Relaxed surfaces of SY2Ni2 (R-3m)

Miller indices refer to the conventional cell with roughly a = 3.9 Å, c = 21.3 Å. A slab's termination, or an adsorbate's site, needn't be the most stable one. Unless it was free, the lattice is the bulk crystal's, which may come from another functional.

A (0001) slab (8 Ni, 4 S and 8 Y atoms), relaxed in RPBE:
20
Lattice="3.9518 0 0 0 6.8448 0 0 0 30.1394" pbc="T T F"
S 0 2.222 7.938
Y 1.976 3.284 9.439
Y 0 0.116 9.589
Ni 0 4.55 11.292
Ni 1.976 5.687 11.296
Ni 1.976 1.136 11.379
Ni 0 2.289 11.535
Y 1.976 3.444 13.311
Y 0 6.823 13.305
S 1.976 1.14 15.07
S 0 4.562 15.07
Y 0 2.303 16.836
Y 1.976 5.682 16.83
Ni 0 6.838 18.606
Ni 1.976 1.145 18.762
Ni 1.976 3.439 18.845
Ni 0 4.576 18.848
Y 0 2.166 20.552
Y 1.976 5.843 20.702
S 0 0.06 22.202

A (0001) slab with N added as an adsorbate (1 N, 16 Ni, 8 S and 16 Y atoms, net moment 0.4 μB), relaxed in RPBE with the first 34 atoms held:
41
Lattice="3.9518 6.8448 0 -3.9518 6.8448 0 0 0 30.1394" pbc="T T F"
S 0 2.222 6.688
S 0 9.066 6.688
Y -1.976 10.129 8.189
Y 1.976 10.129 8.189
Y 0 0.115 8.339
Y 0 6.96 8.339
Ni 0 4.55 10.042
Ni -1.976 5.687 10.046
Ni 1.976 5.687 10.046
Ni 0 11.395 10.042
Ni -1.976 7.981 10.129
Ni 1.976 7.981 10.129
Ni 0 2.289 10.285
Ni 0 9.133 10.285
Y -1.976 3.444 12.061
Y 1.976 3.444 12.061
Y 0 6.823 12.055
Y 0 13.668 12.055
S 0 4.563 13.82
S -1.976 7.984 13.82
S 1.976 7.984 13.82
S 0 11.407 13.82
Y 0 2.303 15.586
Y -1.976 5.682 15.58
Y 1.976 5.682 15.58
Y 0 9.147 15.586
Ni 0 6.838 17.356
Ni 0 13.683 17.356
Ni -1.976 7.99 17.512
Ni 1.976 7.99 17.512
Ni -1.976 3.44 17.595
Ni 1.976 3.44 17.595
Ni 0 4.577 17.599
Ni 0 11.421 17.599
Y 0.131 2.234 19.525
Y -1.976 5.831 19.459
Y -0.131 9.078 19.525
Y 1.976 5.638 19.654
N -1.976 10.244 19.739
S -3.916 6.81 20.998
S -0.036 6.81 20.998
